Relaxed crystal structures

KAuS2 (C2/m), relaxed in r2SCAN+rVV10:
{"group": "C2/m", "cell": {"a": 9.524, "b": 3.554, "c": 8.552, "beta": 131.53}, "sites": [["Au", "2a", 0, 0, 0], ["K", "2d", 0, 0.5, 0.5], ["S", "4i", 0.6282, 0, 0.2416]]}

K3AuS3 (P42/mnm), relaxed in r2SCAN+rVV10:
{"group": "P4_2/mnm", "cell": {"a": 11.5, "c": 6.169}, "sites": [["Au", "4f", 0.1111, 0.1111, 0], ["S", "4g", 0.0962, 0.9038, 0], ["S", "8i", 0.317, 0.1059, 0], ["K", "4f", 0.3661, 0.3661, 0], ["K", "8i", 0.3926, 0.853, 0]]}

K3AuS3 (Immm), relaxed in r2SCAN+rVV10:
{"group": "Immm", "cell": {"a": 11.355, "b": 7.221, "c": 9.055}, "sites": [["Au", "4e", 0.1612, 0, 0], ["S", "4g", 0, 0.217, 0], ["S", "8n", 0.3043, 0.2382, 0], ["K", "8m", 0.3463, 0, 0.2914], ["K", "4i", 0, 0, 0.322]]}

KAuSnS4 (P-1), relaxed in r2SCAN+rVV10:
{"group": "P-1", "cell": {"a": 13.436, "b": 7.963, "c": 5.974, "alpha": 108.95, "beta": 58.22, "gamma": 128.11}, "sites": [["K", "2i", 0.1736, 0.4679, 0.4957], ["Au", "2i", 0.1274, -0.0011, 0.0076], ["Sn", "2i", 0.3762, 0.0153, 0.0216], ["S", "2i", 0.0947, 0.2493, 0.9903], ["S", "2i", 0.3475, 0.2801, 1.0154], ["S", "2i", 0.1475, 0.7323, 0.0466], ["S", "2i", 0.4221, -0.0114, 0.3484]]}

K2Au2S3 (Cmcm), relaxed in r2SCAN+rVV10:
{"group": "Cmcm", "cell": {"a": 10.282, "b": 10.11, "c": 7.066}, "sites": [["K", "8d", 0.25, 0.25, 0], ["Au", "4a", 0, 0, 0], ["Au", "4b", 0, 0.5, 0], ["S", "8g", 0.1533, 0.0082, 0.25], ["S", "4c", 0, 0.6475, 0.25]]}

KAuS2 (Pmmm), relaxed in r2SCAN+rVV10:
{"group": "Pmmm", "cell": {"a": 3.513, "b": 4.325, "c": 6.657}, "sites": [["Au", "1a", 0, 0, 0], ["K", "1g", 0, 0.5, 0.5], ["S", "2s", 0.5, 0, 0.2361]]}
